Relaxed structures from a DFT study of an O vacancy in amorphous In-Ga-Zn oxide (In:Ga:Zn = 1:3:2)

They can include metastable forms and reference structures, such as a clean host or a free molecule. Learned potentials proposed many of the starting structures, and made any amorphous part.

A periodic cell (Ga36In12O95Zn24, charge +2), relaxed in r2SCAN:
167
Lattice="12.8426 0 0 0 12.8426 0 0 0 12.8426" pbc="T T T"
In 2.034 3.086 0.035
O 8.332 11.97 0.066
Ga 10.133 12.149 0.121
O 7.027 1.385 0.191
In 8.838 2.586 0.259
Zn 10.125 7.725 0.319
O 4.108 8.663 0.325
O 6.596 9.768 0.28
Ga 5.917 2.841 0.365
Zn 0.052 5.874 0.445
Zn 11.938 2.866 0.533
In 3.454 6.504 0.459
O 7.264 4.091 0.582
O 0.727 12.11 0.69
O 10.356 3.877 0.764
O 1.531 6.961 1.119
O 0.587 4.102 1.236
O 2.324 1.33 1.258
In 7.291 6.057 1.313
O 11.297 6.548 1.305
O 9.754 9.323 1.32
In 4.39 10.547 1.274
Zn 0.635 8.531 1.452
Ga 7.402 0.145 1.648
O 4.638 2.813 1.659
O 10.912 11.978 1.79
O 5.49 12.335 1.795
Zn 7.881 9.475 1.851
Zn 4.163 0.952 2.119
O 9.022 1.349 2.056
Ga 10.454 5.122 2.125
O 4.15 5.887 2.314
O 6.913 7.819 2.32
Ga 10.833 10.214 2.446
Ga 1 11.37 2.378
O 11.903 1.99 2.52
O 12.661 9.908 2.459
O 2.619 10.543 2.528
Zn 0.979 1.661 2.612
Ga 10.641 0.71 2.67
O 8.759 5.467 2.716
O 8.013 11.389 2.663
Zn 4.965 4.19 2.891
Zn 0.561 4.915 3.003
O 5.069 9.813 3.232
O 6.885 1.253 3.347
Zn 6.213 11.326 3.409
O 0.916 12.756 3.623
O 11.476 4.739 3.663
Ga 3.221 6.222 3.833
Zn 5.82 8.035 3.838
O 1.103 3.199 3.923
O 1.412 6.395 3.896
O 3.905 0.558 4.032
O 6.295 4.896 4.149
Ga 8.48 1.733 4.201
O 10.258 10.274 4.182
O 10.032 0.554 4.418
Zn 11.95 2.966 4.399
Ga 8.143 4.999 4.408
In 3.329 9.805 4.428
O 3.665 4.494 4.577
Zn 8.889 11.631 4.63
O 11.762 7.565 4.731
O 3.954 7.656 4.749
Ga 2.265 0.294 4.827
O 8.959 3.398 4.823
In 5.739 0.944 5.052
Ga 0.719 7.627 5.11
O 1.401 9.36 5.115
Zn 10.895 5.883 5.219
O 6.941 11.656 5.169
Ga 2.33 3.422 5.287
Ga 10.838 9.002 5.347
O 6.886 8.54 5.43
O 8.974 6.293 5.465
Ga 5.379 4.508 5.757
O 2.425 11.624 5.875
O 7.728 1.294 5.953
O 2.086 1.685 6
O 5.038 2.716 6.091
O 4.593 10.239 6.15
Ga 6.437 10.167 6.146
Zn 11.129 0.358 6.2
O 11.918 2.251 6.292
Ga 8.213 7.689 6.403
Ga 0.753 10.681 6.37
O 12.009 9.683 6.59
O 11.837 5.128 6.729
O 1.429 6.978 6.675
Zn 3.406 7.223 6.683
O 9.549 8.898 6.655
O 6.991 4.648 6.79
O 9.618 12.073 6.763
Zn 8.003 3.006 6.866
O 1.641 4.021 6.902
O 12.712 12.273 6.912
O 5.149 0.248 6.99
O 4.515 5.627 6.992
Ga 3.946 11.751 6.983
Ga 0.881 2.316 7.372
Ga 11.205 3.593 7.488
Zn 10.31 10.52 7.589
Ga 0.573 5.653 7.701
In 7.846 12.784 7.692
Ga 5.215 1.948 7.799
O 7.141 10.719 7.753
O 9.507 3.382 8.087
O 7.418 7.612 8.1
O 1.133 10.134 8.223
In 6.335 5.855 8.326
O 3.727 8.271 8.28
Zn 12.481 8.774 8.315
O 6.95 1.875 8.425
Zn 3.432 4.625 8.354
O 3.469 11.519 8.692
O 12.524 3.436 8.764
O 12.376 6.967 8.781
Ga 2.818 9.787 8.812
O 1.164 1.267 8.864
O 4.022 2.843 8.855
In 0.17 12.176 9.015
O 1.854 5.407 9.065
O 11.343 10.225 9.212
In 7.078 9.356 9.312
O 11.502 0.848 9.667
Ga 8.965 4.028 9.725
O 4.717 5.805 9.662
O 8.549 0.011 9.766
O 7.441 5.101 10.024
Ga 4.194 7.613 9.973
Ga 12.831 2.133 10.079
O 5.22 0.681 10.284
O 10.065 5.419 10.268
Zn 7.075 1.215 10.367
Ga 11.569 6.489 10.35
Ga 9.9 0.998 10.503
O 3.504 9.652 10.499
O 6.32 10.952 10.517
Ga 4.164 2.137 10.559
O 5.909 8.107 10.583
In 4.403 11.638 10.622
O 8.643 9.721 10.723
Ga 10.471 9.665 10.731
O 8.799 2.565 10.838
Ga 1.791 5.741 10.824
O 1.028 12.005 10.931
Zn 8.587 6.396 11.046
Zn 5.703 5.082 11.207
O 2.83 7.238 11.194
O 10.811 7.939 11.255
O 0.054 5.77 11.38
O 2.72 1.595 11.506
O 5.276 3.24 11.532
O 0.195 2.498 11.84
Ga 7.538 10.766 11.84
O 11.108 10.962 11.931
Zn 2.486 9.062 11.998
O 2.802 4.798 12.089
Ga 0.11 11 12.167
O 10.33 1.025 12.34
Ga 2.109 0.099 12.491
Ga 5.859 8.21 12.46
O 0.706 9.331 12.483
O 3.515 11.722 12.526
O 5.572 6.36 12.723
O 8.273 7.181 12.666

A periodic cell (Ga36In12O95Zn24, charge +2), relaxed in HSE06:
167
Lattice="12.8426 0 0 0 12.8426 0 0 0 12.8426" pbc="T T T"
In 1.998 3.092 0.006
O 8.322 11.959 0.056
Ga 10.12 12.144 0.117
O 7.032 1.393 0.207
In 8.829 2.584 0.256
Zn 10.156 7.717 0.328
O 4.091 8.68 0.328
O 6.611 9.736 0.269
Ga 5.923 2.847 0.376
Zn 0.068 5.879 0.442
Zn 11.928 2.875 0.533
In 3.453 6.498 0.461
O 7.261 4.106 0.558
O 0.744 12.118 0.687
O 10.339 3.864 0.775
O 1.541 6.987 1.096
O 2.329 1.36 1.24
O 0.579 4.101 1.235
In 7.31 6.067 1.295
O 11.308 6.523 1.315
O 9.776 9.316 1.327
In 4.365 10.556 1.282
Zn 0.649 8.558 1.442
Ga 7.4 0.138 1.646
O 4.69 2.801 1.703
Zn 7.896 9.45 1.836
O 10.902 11.984 1.783
O 5.482 12.323 1.784
Zn 4.172 0.959 2.132
O 9.012 1.348 2.051
Ga 10.446 5.112 2.127
O 4.123 5.876 2.311
O 6.935 7.799 2.337
Ga 10.841 10.225 2.445
Ga 1.007 11.384 2.377
O 11.901 1.978 2.525
O 12.668 9.93 2.459
O 2.614 10.539 2.536
Zn 0.984 1.673 2.604
O 8.006 11.378 2.649
Ga 10.626 0.714 2.661
O 8.75 5.451 2.71
Zn 4.953 4.201 2.916
Zn 0.539 4.92 3.009
O 5.057 9.81 3.225
O 6.891 1.212 3.363
Zn 6.209 11.323 3.397
O 0.946 12.772 3.612
O 11.457 4.734 3.671
Ga 3.213 6.224 3.834
Zn 5.831 8.045 3.839
O 1.097 3.211 3.918
O 1.408 6.411 3.876
O 3.916 0.549 4.042
Ga 8.471 1.719 4.21
O 6.287 4.908 4.176
O 10.264 10.269 4.177
O 10.021 0.551 4.409
Zn 11.953 2.96 4.392
Ga 8.134 5.002 4.4
In 3.329 9.789 4.424
O 3.652 4.506 4.595
Zn 8.88 11.621 4.604
O 11.768 7.566 4.745
O 3.948 7.654 4.744
Ga 2.278 0.3 4.832
O 8.917 3.391 4.823
In 5.742 0.94 5.059
Ga 0.725 7.628 5.109
O 1.414 9.358 5.129
Zn 10.889 5.89 5.23
O 6.936 11.644 5.158
Ga 2.309 3.439 5.287
Ga 10.846 9.005 5.344
O 6.88 8.549 5.443
O 8.957 6.29 5.466
Ga 5.385 4.511 5.779
O 2.409 11.638 5.888
O 7.726 1.28 5.962
O 2.074 1.7 5.984
O 5.059 2.716 6.088
O 4.581 10.249 6.134
Ga 6.424 10.175 6.147
Zn 11.125 0.357 6.204
O 11.911 2.253 6.293
Ga 8.213 7.697 6.4
Ga 0.757 10.679 6.384
O 9.556 8.893 6.644
O 12.017 9.678 6.586
O 11.827 5.136 6.744
O 1.439 6.956 6.657
Zn 3.413 7.216 6.685
O 6.983 4.635 6.825
O 9.622 12.072 6.772
Zn 8.008 3.003 6.862
O 1.612 4.019 6.895
O 12.696 12.256 6.93
O 5.113 0.257 6.971
O 4.525 5.625 7.009
Ga 3.933 11.75 6.981
Ga 0.869 2.321 7.363
Ga 11.204 3.597 7.491
Zn 10.322 10.514 7.583
Ga 0.582 5.649 7.696
In 7.864 12.777 7.691
Ga 5.216 1.943 7.788
O 7.122 10.728 7.755
O 9.509 3.38 8.088
O 7.416 7.621 8.097
O 1.141 10.14 8.228
In 6.359 5.86 8.337
O 3.718 8.271 8.284
Zn 12.483 8.783 8.323
O 6.94 1.831 8.422
Zn 3.463 4.628 8.389
O 3.498 11.503 8.694
O 1.15 1.27 8.849
O 12.518 3.427 8.76
O 12.402 6.97 8.782
Ga 2.821 9.789 8.818
O 4.046 2.833 8.867
In 0.169 12.19 9.017
O 1.861 5.389 9.067
O 11.337 10.215 9.213
In 7.08 9.365 9.306
O 11.503 0.847 9.677
Ga 8.978 4.027 9.726
O 4.747 5.807 9.665
O 8.564 0.015 9.755
O 7.46 5.107 10.027
Ga 4.199 7.606 9.959
Ga 12.826 2.133 10.07
O 10.088 5.416 10.242
O 5.217 0.671 10.339
Ga 11.581 6.493 10.338
Zn 7.074 1.177 10.352
Ga 9.901 1.003 10.505
O 3.493 9.659 10.503
O 6.321 10.943 10.522
Ga 4.169 2.132 10.573
O 5.897 8.127 10.57
In 4.41 11.625 10.628
O 8.643 9.718 10.708
Ga 10.471 9.663 10.731
O 8.812 2.569 10.837
Ga 1.793 5.748 10.819
O 1.01 12.018 10.926
Zn 8.625 6.396 11.037
Zn 5.729 5.078 11.218
O 2.846 7.232 11.184
O 10.812 7.937 11.242
O 0.063 5.792 11.376
O 2.7 1.605 11.492
O 5.242 3.252 11.564
O 0.177 2.518 11.825
Ga 7.539 10.743 11.841
O 11.104 10.963 11.93
Zn 2.472 9.044 11.985
O 2.776 4.809 12.103
Ga 0.104 11.02 12.165
O 10.312 1.018 12.339
Ga 5.811 8.228 12.439
Ga 2.12 0.11 12.49
O 0.702 9.356 12.479
O 3.517 11.729 12.522
O 5.57 6.385 12.722
O 8.331 7.138 12.676

A periodic cell (Ga36In12O95Zn24, charge +2), relaxed in r2SCAN:
167
Lattice="12.8426 0 0 0 12.8426 0 0 0 12.8426" pbc="T T T"
O 8.332 11.729 0.005
In 2.175 3.081 0.122
O 7.093 1.336 0.287
Ga 5.954 2.81 0.292
O 3.995 8.542 0.312
Ga 10.113 12.098 0.306
Zn 0.068 5.828 0.448
In 3.473 6.412 0.433
Zn 10.138 7.74 0.38
O 6.345 9.84 0.42
In 8.869 2.592 0.509
Zn 12.028 2.84 0.627
O 7.282 4.042 0.687
O 0.754 12.041 0.813
O 10.441 3.843 0.925
O 1.56 6.891 1.098
O 4.421 2.969 1.243
O 2.233 1.28 1.254
O 0.656 4.1 1.283
In 7.339 6.059 1.315
O 11.332 6.553 1.337
O 9.737 9.379 1.315
In 4.441 10.461 1.282
Ga 7.147 12.589 1.265
Zn 0.693 8.466 1.491
Zn 7.801 9.5 1.71
O 5.357 12.475 1.879
Zn 4.103 1.143 1.951
O 10.771 11.968 1.998
Ga 10.514 5.152 2.237
O 4.151 5.702 2.272
O 6.98 7.797 2.31
O 8.942 1.512 2.455
O 12.681 9.838 2.519
Ga 10.855 10.127 2.517
O 2.676 10.366 2.522
Ga 1.087 11.259 2.457
O 7.773 11.463 2.622
Zn 0.963 1.554 2.699
O 11.895 1.925 2.718
Zn 5.168 4.082 2.839
O 8.8 5.502 2.767
Ga 10.571 0.713 2.96
Zn 0.632 4.926 3.057
O 6.303 2.493 3.339
O 5.217 9.754 3.264
Zn 6.019 11.466 3.655
O 1.151 12.649 3.679
O 3.51 1.671 3.813
O 11.55 4.771 3.767
Ga 3.277 6.184 3.786
Ga 8.069 2.241 3.918
O 1.468 6.478 3.862
Zn 5.956 7.894 3.883
O 1.107 3.207 3.976
O 6.306 5.308 4.218
O 10.113 10.036 4.184
Zn 8.871 11.566 4.327
In 3.493 9.736 4.428
Zn 12.027 2.977 4.511
Ga 8.154 5.235 4.511
O 10.174 0.158 4.631
O 3.7 4.537 4.636
Ga 2.633 0.171 4.726
O 4.043 7.589 4.726
O 4.423 12.279 4.685
In 5.467 1.285 4.873
Ga 2.704 3.014 4.856
O 8.903 3.569 4.869
O 11.85 7.622 5.002
Ga 0.835 7.695 5.122
O 1.569 9.401 5.187
O 7.191 11.461 5.305
Zn 11.061 5.877 5.36
O 7.533 1.37 5.508
O 7.004 8.337 5.531
Ga 10.894 9.103 5.53
O 9.167 6.343 5.607
Ga 5.387 4.623 5.741
O 2.173 1.629 6.022
O 2.429 11.747 6.103
O 4.889 2.843 6.179
Ga 6.537 9.966 6.184
O 4.692 10.051 6.24
Zn 10.979 0.156 6.353
O 11.982 2.215 6.409
Ga 0.9 10.762 6.438
Ga 8.38 7.678 6.582
O 12.109 9.942 6.574
O 1.555 6.98 6.671
Zn 3.535 7.287 6.662
Zn 8.142 3.051 6.759
O 7.012 4.651 6.756
O 12.119 5.053 6.817
Ga 4.177 11.741 6.825
O 9.678 8.932 6.923
O 5.374 0.298 7.013
O 12.777 12.469 7.016
Ga 0.732 1.34 7.103
O 4.56 5.666 7.061
In 7.555 12.767 7.149
O 9.544 12.325 7.412
Ga 11.416 3.556 7.669
Ga 5.295 1.993 7.812
Ga 0.535 5.986 7.824
O 7.269 10.561 7.785
O 9.599 3.521 7.999
Zn 9.653 10.553 8.075
O 7.113 1.918 8.229
O 7.539 7.537 8.246
In 6.411 5.802 8.343
O 3.768 8.271 8.306
Zn 12.422 9.017 8.29
O 1.201 10.243 8.3
Zn 3.592 4.697 8.49
O 3.765 11.474 8.601
Ga 2.925 9.854 8.783
O 1.028 1.26 8.91
O 4.098 2.873 8.881
O 12.408 7.211 8.856
O 1.8 5.212 8.956
In 0.027 12.115 9.232
O 12.128 3.629 9.321
O 11.424 10.416 9.279
In 6.997 9.262 9.376
Ga 9.169 4.099 9.693
O 4.777 5.798 9.706
O 11.491 0.815 9.93
O 7.511 5.046 10.013
Ga 4.189 7.611 9.992
O 8.464 0.15 10.238
O 5.336 0.689 10.16
Zn 7.114 1.621 10.226
Ga 12.808 2.185 10.181
O 10.06 5.629 10.207
O 8.858 10.058 10.216
Ga 11.589 6.599 10.403
O 3.503 9.676 10.518
Ga 4.242 2.099 10.553
O 6.319 10.851 10.568
In 4.445 11.669 10.626
O 5.896 8.053 10.655
Ga 9.936 1.114 10.768
Ga 1.78 5.655 10.75
Ga 10.589 9.748 10.791
O 8.937 2.709 10.9
Zn 8.517 6.431 11.014
O 2.754 7.196 11.079
Ga 7.905 11.483 11.078
O 1.06 11.995 11.065
Zn 5.796 5.068 11.227
O 5.628 3.12 11.332
O 10.846 8.045 11.328
O 0.071 5.805 11.368
O 2.857 1.582 11.562
O 0.303 2.375 11.974
O 2.858 4.741 11.969
Zn 2.441 8.996 11.954
O 11.133 11.035 12.03
Ga 0.141 10.972 12.298
Ga 2.113 0.082 12.521
Ga 5.8 8.261 12.527
O 0.678 9.274 12.518
O 10.247 1.034 12.635
O 3.58 11.75 12.552
O 5.62 6.338 12.73
O 8.318 7.195 12.659

A periodic cell (Ga36In12O95Zn24, charge +2), relaxed in HSE06:
167
Lattice="12.8426 0 0 0 12.8426 0 0 0 12.8426" pbc="T T T"
In 2.153 3.081 0.099
O 7.098 1.339 0.321
Ga 5.964 2.814 0.299
O 3.979 8.54 0.309
Ga 10.094 12.096 0.307
Zn 0.078 5.838 0.446
In 3.472 6.412 0.448
Zn 10.152 7.743 0.387
O 6.324 9.823 0.427
In 8.863 2.584 0.541
Zn 12.027 2.859 0.621
O 7.288 4.045 0.694
O 0.776 12.043 0.809
O 10.429 3.833 0.933
O 1.566 6.908 1.091
O 2.231 1.295 1.233
Ga 7.118 12.566 1.249
O 4.439 2.967 1.251
O 0.655 4.105 1.279
In 7.354 6.064 1.305
O 11.331 6.535 1.336
O 9.743 9.379 1.323
In 4.428 10.456 1.278
Zn 0.715 8.496 1.472
Zn 7.798 9.485 1.702
O 5.336 12.458 1.861
Zn 4.098 1.154 1.952
O 10.755 11.973 1.993
Ga 10.51 5.147 2.236
O 4.139 5.7 2.279
O 6.992 7.781 2.318
O 8.959 1.538 2.48
O 12.685 9.858 2.508
Ga 10.86 10.136 2.516
O 2.674 10.351 2.519
Ga 1.099 11.264 2.451
O 7.756 11.466 2.613
Zn 0.971 1.553 2.695
O 11.901 1.91 2.731
Zn 5.16 4.075 2.849
O 8.797 5.496 2.765
Ga 10.57 0.711 2.965
Zn 0.621 4.926 3.062
O 5.199 9.75 3.259
O 6.298 2.48 3.351
Zn 6.005 11.459 3.651
O 1.177 12.65 3.667
O 3.503 1.677 3.816
O 11.539 4.77 3.77
Ga 3.276 6.175 3.796
Ga 8.058 2.238 3.93
O 1.472 6.477 3.866
Zn 5.96 7.905 3.881
O 1.105 3.21 3.971
O 6.303 5.287 4.238
O 10.129 10.035 4.181
Zn 8.865 11.554 4.313
In 3.487 9.71 4.42
Zn 12.031 2.973 4.504
Ga 8.151 5.234 4.503
O 10.175 0.142 4.627
Ga 2.638 0.179 4.731
O 3.693 4.533 4.651
O 4.037 7.583 4.726
O 4.43 12.308 4.691
Ga 2.692 3.014 4.85
In 5.462 1.297 4.88
O 8.876 3.569 4.879
O 11.856 7.628 5.012
Ga 0.839 7.692 5.125
O 1.577 9.396 5.193
O 7.187 11.45 5.299
Zn 11.056 5.886 5.364
O 7.521 1.359 5.507
O 7.001 8.347 5.531
Ga 10.902 9.109 5.532
O 9.151 6.342 5.607
Ga 5.387 4.619 5.757
O 2.16 1.637 6.016
O 2.426 11.76 6.106
O 4.892 2.839 6.183
Ga 6.522 9.967 6.181
O 4.68 10.063 6.217
Zn 10.967 0.144 6.354
O 11.986 2.221 6.411
Ga 0.909 10.763 6.445
Ga 8.377 7.688 6.574
O 12.122 9.938 6.572
O 1.552 6.971 6.669
Zn 3.53 7.272 6.67
Zn 8.144 3.057 6.77
O 6.994 4.637 6.791
O 12.114 5.063 6.827
Ga 4.174 11.746 6.819
O 9.676 8.936 6.913
O 5.374 0.294 7.021
O 12.771 12.467 7.022
Ga 0.724 1.336 7.098
O 4.56 5.659 7.072
In 7.546 12.755 7.122
O 9.523 12.315 7.405
Ga 11.419 3.561 7.667
Ga 5.304 1.991 7.806
Ga 0.537 5.985 7.83
O 7.238 10.559 7.783
O 9.608 3.524 8.005
Zn 9.657 10.553 8.082
O 7.114 1.895 8.222
O 7.525 7.545 8.233
O 3.771 8.276 8.303
Zn 12.439 9.027 8.297
O 1.215 10.25 8.297
In 6.419 5.806 8.351
Zn 3.599 4.682 8.504
O 3.785 11.47 8.598
Ga 2.936 9.86 8.778
O 1.015 1.254 8.901
O 4.12 2.857 8.893
O 12.416 7.216 8.856
O 1.806 5.219 8.961
In 0.024 12.128 9.234
O 12.146 3.622 9.306
O 11.437 10.424 9.287
In 6.998 9.262 9.368
Ga 9.174 4.101 9.694
O 4.791 5.801 9.702
O 11.492 0.816 9.946
O 7.524 5.06 10.014
Ga 4.193 7.607 9.979
O 8.486 0.139 10.25
O 5.35 0.677 10.21
Zn 7.132 1.594 10.206
Ga 12.807 2.184 10.172
O 10.08 5.621 10.201
O 8.866 10.054 10.197
Ga 11.595 6.608 10.398
O 3.505 9.683 10.508
Ga 4.26 2.091 10.566
O 5.889 8.066 10.645
O 6.33 10.84 10.565
In 4.462 11.654 10.621
Ga 9.939 1.121 10.779
Ga 1.782 5.666 10.753
Ga 10.595 9.756 10.791
O 8.936 2.706 10.886
Zn 8.548 6.425 11.017
O 2.765 7.196 11.065
Ga 7.914 11.473 11.066
O 1.043 12.012 11.064
Zn 5.803 5.072 11.228
O 10.842 8.051 11.316
O 5.616 3.131 11.353
O 0.077 5.828 11.365
O 2.855 1.59 11.553
Zn 2.436 8.988 11.931
O 0.295 2.399 11.96
O 2.836 4.758 11.992
O 11.126 11.037 12.037
Ga 0.136 10.993 12.299
Ga 2.127 0.082 12.508
Ga 5.768 8.264 12.513
O 0.679 9.299 12.505
O 3.583 11.743 12.533
O 10.223 1.031 12.643
O 5.618 6.351 12.733
O 8.348 7.168 12.667
O 8.317 11.722 12.838

A periodic cell (Ga36In12O95Zn24, charge +2), relaxed in r2SCAN:
167
Lattice="12.8426 0 0 0 12.8426 0 0 0 12.8426" pbc="T T T"
O 8.34 11.717 0.01
In 2.221 3.102 0.152
O 7.086 1.311 0.303
Ga 5.966 2.799 0.301
O 4.032 8.53 0.283
Ga 10.121 12.093 0.323
Zn 12.043 3.114 0.374
In 3.517 6.409 0.432
Zn 10.137 7.748 0.396
O 6.359 9.841 0.428
In 8.876 2.545 0.537
Zn 0.121 6.012 0.515
O 7.301 4.019 0.701
O 0.748 12.071 0.816
O 10.429 3.826 0.941
O 4.426 2.963 1.243
O 1.652 6.967 1.154
O 2.219 1.298 1.269
O 0.673 4.173 1.253
In 7.351 6.044 1.326
O 11.294 6.528 1.336
O 9.738 9.386 1.321
In 4.429 10.436 1.261
Ga 7.124 12.55 1.256
Zn 1.04 8.657 1.617
Zn 7.807 9.489 1.723
O 5.329 12.456 1.874
Zn 4.094 1.143 1.964
O 10.764 11.965 2.019
Ga 10.51 5.138 2.256
O 4.163 5.686 2.28
O 6.967 7.789 2.313
O 2.559 10.196 2.432
O 8.941 1.497 2.481
Ga 10.867 10.114 2.527
Ga 1.063 11.297 2.464
O 12.687 9.874 2.571
O 7.745 11.439 2.625
Zn 0.908 1.58 2.674
O 8.793 5.481 2.784
O 11.876 1.904 2.888
Zn 5.179 4.077 2.853
Ga 10.561 0.692 3.013
Zn 0.61 4.93 3.062
O 5.164 9.754 3.24
O 6.304 2.495 3.349
Zn 5.992 11.456 3.653
O 1.186 12.668 3.668
O 3.527 1.686 3.825
O 11.545 4.779 3.785
Ga 3.266 6.174 3.78
Ga 8.067 2.236 3.934
O 1.46 6.479 3.878
Zn 5.944 7.866 3.885
O 1.111 3.233 3.969
O 6.304 5.317 4.233
O 10.092 10.002 4.182
Zn 8.843 11.523 4.328
In 3.464 9.707 4.412
Ga 8.149 5.229 4.533
Zn 12.026 2.98 4.553
O 10.132 0.104 4.668
Ga 2.634 0.196 4.74
O 3.701 4.546 4.652
O 4.035 7.58 4.723
O 4.403 12.273 4.676
Ga 2.697 3.029 4.849
In 5.464 1.283 4.882
O 8.896 3.563 4.892
O 11.847 7.626 5.026
Ga 0.828 7.689 5.143
O 1.563 9.401 5.203
O 7.16 11.447 5.304
Zn 11.054 5.885 5.368
O 7.525 1.359 5.516
O 6.985 8.334 5.531
Ga 10.889 9.109 5.542
O 9.162 6.351 5.613
Ga 5.385 4.624 5.753
O 2.162 1.648 6.018
O 2.408 11.774 6.118
O 4.895 2.844 6.189
O 4.656 10.043 6.225
Ga 6.502 9.956 6.188
Zn 10.959 0.136 6.374
O 11.974 2.218 6.438
Ga 0.896 10.766 6.451
Ga 8.372 7.689 6.58
O 12.106 9.941 6.591
O 1.553 6.984 6.694
Zn 3.534 7.278 6.667
Zn 8.133 3.044 6.778
O 7.015 4.654 6.763
O 12.118 5.062 6.821
Ga 4.162 11.738 6.818
O 9.666 8.944 6.931
O 5.359 0.296 7.005
O 12.764 12.469 7.028
Ga 0.724 1.339 7.098
O 4.56 5.664 7.075
In 7.544 12.75 7.149
O 9.53 12.32 7.452
Ga 11.404 3.571 7.672
Ga 5.29 1.987 7.818
Ga 0.533 5.979 7.844
O 7.222 10.563 7.786
O 9.592 3.536 8.011
Zn 9.671 10.549 8.101
O 7.108 1.908 8.232
O 7.539 7.542 8.245
O 3.793 8.263 8.306
Zn 12.435 9.009 8.305
O 1.212 10.236 8.305
In 6.417 5.805 8.351
Zn 3.594 4.695 8.506
O 3.773 11.469 8.598
Ga 2.942 9.845 8.774
O 1.048 1.262 8.899
O 4.098 2.869 8.893
O 12.411 7.204 8.881
O 1.797 5.2 8.975
In 0.035 12.119 9.241
O 12.13 3.66 9.317
O 11.443 10.413 9.296
In 6.998 9.263 9.378
Ga 9.174 4.103 9.712
O 4.787 5.79 9.716
O 11.504 0.833 9.923
O 7.523 5.056 10.023
Ga 4.205 7.605 9.998
Ga 12.827 2.205 10.136
O 8.468 0.146 10.238
O 5.339 0.681 10.157
Zn 7.121 1.619 10.227
O 8.871 10.06 10.205
O 10.074 5.618 10.258
Ga 11.602 6.596 10.437
O 3.526 9.67 10.508
Ga 4.252 2.093 10.561
O 6.327 10.844 10.585
In 4.452 11.663 10.625
O 5.917 8.039 10.657
Ga 9.943 1.108 10.763
Ga 1.784 5.649 10.77
Ga 10.597 9.749 10.806
O 8.943 2.702 10.903
Zn 8.523 6.438 11.033
O 2.757 7.196 11.069
Ga 7.915 11.481 11.082
O 1.063 12.004 11.072
Zn 5.812 5.053 11.229
O 5.647 3.106 11.338
O 10.851 8.047 11.345
O 0.088 5.828 11.425
O 2.882 1.584 11.592
O 0.359 2.451 11.91
Zn 2.457 8.989 11.932
O 2.892 4.749 11.972
O 11.146 11.03 12.046
Ga 0.155 10.972 12.31
Ga 2.119 0.09 12.528
Ga 5.852 8.249 12.53
O 10.241 1.017 12.624
O 0.733 9.297 12.579
O 3.572 11.739 12.552
O 5.647 6.321 12.734
O 8.297 7.222 12.668
